Relaxed structures from a DFT study of H in place of O at the 180° domain wall on (100) in polar orthorhombic (Pca21) Hf0.5Zr0.5O2

They can include metastable forms and reference structures, such as a clean host or a free molecule. Learned potentials proposed many of the starting structures, and made any amorphous part.

The defect with the wall at one place (HHf32O127Zr32, charge +1), relaxed in r2SCAN+rVV10:
192
Lattice="5.0629 5.039 0 -5.0629 5.039 0 -0.0854 -0.0874 41.9046" pbc="T T T"
Hf -4.95 4.937 0.159
Hf 0.113 4.937 0.159
O -2.822 5.785 0.581
O 2.24 5.785 0.581
O -1.222 3.43 1.248
O -1.222 8.469 1.248
O 1.294 3.595 1.359
O 1.294 8.634 1.359
O -0.468 0.802 1.919
O -0.468 5.841 1.919
Zr -2.409 4.905 2.438
Zr 2.653 4.905 2.438
Hf 0.079 2.569 2.77
Hf 0.079 7.608 2.77
O -3.094 6.653 3.227
O 1.969 6.653 3.227
O -1.159 3.941 3.85
O 3.904 3.941 3.85
O -3.71 3.93 3.99
O 1.353 3.93 3.99
O -0.584 1.565 4.513
O -0.583 6.604 4.513
Zr -2.44 2.555 5.047
Zr -2.44 7.594 5.047
Hf 0.091 4.896 5.386
Hf 0.091 9.935 5.386
O -3.131 5.872 5.882
O 1.932 5.872 5.882
O -1.167 3.527 6.454
O -1.167 8.566 6.454
O 1.35 3.527 6.621
O 1.35 8.566 6.621
O -0.595 0.857 7.138
O -0.595 5.896 7.138
Zr -2.442 4.903 7.67
Zr 2.621 4.903 7.67
Hf 0.085 2.56 8.005
Hf 0.085 7.599 8.005
O -3.143 6.618 8.518
O 1.92 6.618 8.518
O -1.171 3.922 9.075
O 3.892 3.922 9.076
O -3.717 3.927 9.248
O 1.346 3.927 9.248
O -0.602 1.554 9.764
O -0.602 6.593 9.764
Zr -2.448 2.546 10.291
Zr -2.448 7.585 10.291
Hf 0.08 4.891 10.625
Hf 0.08 9.93 10.626
O -3.149 5.871 11.149
O 1.913 5.871 11.149
O -1.175 3.527 11.699
O -1.175 8.566 11.7
O 1.341 3.519 11.874
O 1.341 8.558 11.875
O -0.609 0.853 12.392
O -0.608 5.893 12.392
Zr -2.453 4.899 12.912
Zr 2.61 4.899 12.912
Hf 0.075 2.555 13.248
Hf 0.075 7.593 13.247
O -3.155 6.612 13.777
O 1.907 6.611 13.777
O -1.181 3.914 14.325
O 3.882 3.913 14.328
O -3.726 3.924 14.501
O 1.336 3.926 14.501
O -0.612 1.546 15.02
O -0.612 6.589 15.023
Zr -2.458 2.541 15.532
Zr -2.46 7.579 15.535
Hf 0.07 4.887 15.871
Hf 0.069 9.918 15.867
O -3.161 5.863 16.404
O 1.905 5.867 16.408
O -1.186 3.525 16.945
O -1.186 8.56 16.959
O 1.331 3.511 17.12
O 1.327 8.546 17.131
O -0.618 0.841 17.648
O -0.61 5.888 17.663
Zr -2.466 4.896 18.157
Zr 2.602 4.897 18.15
Hf 0.065 2.54 18.479
Hf 0.068 7.595 18.507
O -3.159 6.611 19.031
O 1.895 6.605 19.05
O -1.185 3.901 19.556
O 3.871 3.913 19.596
O 1.328 3.919 19.723
O -3.732 3.926 19.753
O -0.612 1.565 20.287
O -0.621 6.585 20.329
Zr -2.465 2.553 20.797
Zr -2.475 7.568 20.798
Hf 0.1 4.853 21.048
Hf 0.055 9.92 21.128
O -3.149 5.856 21.656
O 1.853 5.883 21.66
O -1.197 3.651 22.198
O -1.2 8.534 22.236
O 1.305 3.529 22.338
O 1.306 8.553 22.358
O -0.637 0.862 22.892
H -0.63 5.919 22.911
Zr -2.544 4.873 23.449
Zr 2.569 4.907 23.431
Hf 0.054 2.569 23.755
Hf 0.044 7.667 23.806
O 1.881 6.65 24.235
O -3.126 6.663 24.207
O -1.234 3.922 24.795
O 3.835 3.931 24.845
O -3.8 3.959 24.926
O 1.285 3.953 24.931
O -0.561 6.605 25.494
O -0.52 1.625 25.567
Zr -2.498 2.538 26.06
Zr 2.542 2.547 26.054
Hf -5.006 4.897 26.4
Hf 0.072 4.868 26.376
O -2.908 5.731 26.732
O 2.199 5.728 26.737
O 1.188 3.33 27.503
O -1.324 3.66 27.481
O 1.189 8.365 27.489
O -1.325 8.678 27.489
O 0.147 0.725 28.23
O 0.166 5.776 28.194
Zr -2.711 4.901 28.67
Zr 2.36 4.898 28.675
Hf -0.164 2.571 28.999
Hf -0.159 7.603 28.991
O -2.132 6.699 29.365
O 2.927 6.707 29.365
O -3.953 3.98 30.058
O 1.109 3.984 30.06
O -1.408 3.929 30.172
O 3.655 3.925 30.174
O 0.475 1.614 30.73
O 0.475 6.648 30.725
Zr -2.699 2.577 31.273
Zr 2.365 2.577 31.274
Hf -0.156 4.914 31.608
Hf 4.907 4.914 31.606
O -2.018 5.875 32.042
O 3.044 5.874 32.041
O 1.104 3.539 32.657
O 1.103 8.578 32.656
O -1.412 3.547 32.804
O -1.411 8.586 32.804
O 0.519 0.87 33.329
O 0.52 5.91 33.329
Zr -2.683 4.917 33.891
Zr 2.381 4.917 33.891
Hf -0.149 2.576 34.227
Hf -0.149 7.616 34.227
O -1.994 6.645 34.688
O 3.069 6.645 34.688
O -3.95 3.945 35.271
O 1.113 3.945 35.271
O -1.403 3.947 35.427
O 3.66 3.947 35.427
O 0.53 1.577 35.959
O 0.53 6.616 35.959
Zr -2.673 2.569 36.509
Zr 2.39 2.569 36.509
Hf -0.137 4.909 36.848
Hf 4.926 4.909 36.848
O -1.989 5.875 37.318
O 3.074 5.875 37.318
O 1.124 3.545 37.897
O 1.124 8.584 37.897
O -1.396 3.524 38.029
O -1.396 8.563 38.029
O 0.502 0.843 38.615
O 0.503 5.881 38.615
Zr -2.642 4.905 39.123
Zr 2.421 4.905 39.123
Hf -0.16 2.574 39.459
Hf -0.16 7.613 39.459
O -2.115 6.709 39.907
O 2.948 6.709 39.907
O -3.856 3.853 40.529
O 1.207 3.853 40.529
O -1.312 4.066 40.629
O 3.751 4.066 40.629
O 0.179 1.659 41.266
O 0.179 6.698 41.266
Zr -2.642 2.522 41.737
Zr 2.421 2.522 41.737

The defect with the wall at one place (HHf32O127Zr32, charge +1), relaxed in r2SCAN+rVV10:
192
Lattice="5.0629 5.039 0 -5.0629 5.039 0 -0.0854 -0.0874 41.9046" pbc="T T T"
Hf -4.95 4.932 0.158
Hf 0.112 4.932 0.158
O -2.823 5.782 0.579
O 2.24 5.781 0.579
O -1.221 3.428 1.247
O -1.221 8.467 1.247
O 1.295 3.591 1.359
O 1.295 8.63 1.359
O -0.467 0.8 1.919
O -0.467 5.839 1.919
Zr -2.409 4.904 2.437
Zr 2.654 4.904 2.437
Hf 0.08 2.567 2.769
Hf 0.08 7.606 2.769
O -3.093 6.653 3.227
O 1.97 6.653 3.227
O -1.157 3.941 3.849
O 3.905 3.941 3.849
O -3.709 3.93 3.99
O 1.354 3.93 3.99
O -0.583 1.566 4.513
O -0.583 6.605 4.513
Zr -2.439 2.557 5.047
Zr -2.439 7.596 5.047
Hf 0.092 4.897 5.386
Hf 0.093 9.936 5.386
O -3.13 5.875 5.882
O 1.933 5.875 5.882
O -1.165 3.53 6.454
O -1.165 8.569 6.454
O 1.351 3.531 6.621
O 1.352 8.57 6.621
O -0.593 0.861 7.138
O -0.593 5.9 7.138
Zr -2.44 4.909 7.67
Zr 2.623 4.909 7.67
Hf 0.087 2.564 8.005
Hf 0.086 7.603 8.005
O -3.141 6.624 8.518
O 1.922 6.624 8.518
O -1.169 3.929 9.075
O 3.894 3.929 9.076
O -3.715 3.934 9.249
O 1.348 3.934 9.249
O -0.601 1.561 9.764
O -0.601 6.601 9.764
Zr -2.446 2.555 10.292
Zr -2.446 7.594 10.292
Hf 0.083 4.899 10.626
Hf 0.082 9.938 10.627
O -3.148 5.88 11.149
O 1.915 5.88 11.15
O -1.173 3.538 11.7
O -1.173 8.576 11.701
O 1.344 3.53 11.876
O 1.344 8.569 11.877
O -0.606 0.865 12.392
O -0.606 5.904 12.392
Zr -2.45 4.911 12.913
Zr 2.612 4.911 12.914
Hf 0.078 2.566 13.249
Hf 0.078 7.604 13.248
O -3.153 6.624 13.779
O 1.909 6.623 13.779
O -1.177 3.927 14.325
O 3.885 3.926 14.329
O -3.723 3.937 14.503
O 1.339 3.939 14.503
O -0.611 1.56 15.021
O -0.61 6.602 15.024
Zr -2.454 2.556 15.534
Zr -2.456 7.594 15.537
Hf 0.073 4.901 15.873
Hf 0.073 9.933 15.869
O -3.16 5.88 16.407
O 1.907 5.884 16.411
O -1.183 3.542 16.946
O -1.183 8.577 16.961
O 1.335 3.529 17.124
O 1.33 8.564 17.135
O -0.617 0.859 17.648
O -0.608 5.906 17.664
Zr -2.463 4.914 18.16
Zr 2.605 4.916 18.153
Hf 0.068 2.558 18.481
Hf 0.07 7.612 18.51
O -3.159 6.627 19.035
O 1.895 6.621 19.054
O -1.182 3.92 19.557
O 3.875 3.932 19.598
O 1.332 3.937 19.73
O -3.728 3.942 19.76
O -0.613 1.582 20.282
O -0.625 6.603 20.327
Zr -2.459 2.573 20.8
Zr -2.472 7.589 20.801
Hf -5.006 4.903 21.13
Hf 0.101 4.875 21.053
O -3.151 5.883 21.666
O 1.848 5.909 21.666
O -1.194 3.672 22.2
O -1.196 8.553 22.239
O 1.309 3.554 22.351
O 1.311 8.579 22.371
O -0.652 0.895 22.873
H -0.64 5.952 22.895
Zr 2.569 4.933 23.435
Zr -2.542 4.898 23.456
Hf 0.052 2.589 23.76
Hf 0.047 7.69 23.811
O -3.162 6.66 24.234
O 1.852 6.648 24.256
O -1.219 3.964 24.794
O 3.85 3.976 24.844
O -3.784 3.959 24.959
O 1.297 3.953 24.965
O -0.647 6.599 25.441
O -0.618 1.608 25.516
Zr -2.483 2.571 26.072
Zr 2.563 2.585 26.065
Hf -5.028 4.938 26.424
Hf 0.047 4.917 26.395
O -3.148 5.864 26.838
O 1.922 5.864 26.84
O -1.225 3.573 27.435
O -1.227 8.602 27.443
O 1.285 3.53 27.558
O 1.288 8.567 27.551
O -0.538 0.842 28.198
O -0.531 5.887 28.167
Zr -2.502 4.932 28.678
Zr 2.554 4.928 28.688
Hf 0.079 2.606 29.011
Hf 0.077 7.642 29.005
O -2.881 6.789 29.356
O 2.174 6.788 29.356
O -1.318 3.827 30.108
O 3.744 3.827 30.112
O -3.866 4.154 30.124
O 1.196 4.153 30.129
O 0.177 1.716 30.845
O 0.166 6.752 30.841
Zr -2.706 2.578 31.292
Zr 2.36 2.575 31.294
Hf -0.155 4.914 31.619
Hf 4.909 4.915 31.616
O -2.126 5.813 31.992
O 2.938 5.816 31.989
O 1.117 3.498 32.687
O 1.116 8.537 32.685
O -1.401 3.549 32.797
O -1.401 8.589 32.797
O 0.48 0.825 33.359
O 0.481 5.866 33.357
Zr -2.69 4.898 33.894
Zr 2.374 4.898 33.893
Hf -0.151 2.564 34.228
Hf -0.151 7.604 34.228
O -2.015 6.643 34.666
O 3.048 6.643 34.666
O -3.951 3.936 35.283
O 1.112 3.936 35.283
O -1.404 3.933 35.424
O 3.659 3.933 35.424
O 0.519 1.571 35.965
O 0.519 6.61 35.964
Zr -2.677 2.558 36.508
Zr 2.386 2.559 36.508
Hf -0.139 4.896 36.849
Hf -0.139 9.935 36.849
O -1.996 5.861 37.311
O 3.067 5.861 37.311
O 1.124 3.533 37.901
O 1.124 8.572 37.901
O -1.397 3.513 38.027
O -1.397 8.552 38.027
O 0.497 0.831 38.616
O 0.497 5.87 38.616
Zr -2.643 4.896 39.122
Zr 2.42 4.897 39.122
Hf -0.161 2.566 39.458
Hf -0.161 7.604 39.458
O -2.119 6.702 39.904
O 2.944 6.702 39.904
O -3.856 3.847 40.53
O 1.207 3.847 40.53
O -1.313 4.059 40.627
O 3.75 4.059 40.627
O 0.174 1.653 41.266
O 0.174 6.692 41.266
Zr -2.64 2.518 41.736
Zr 2.423 2.518 41.736
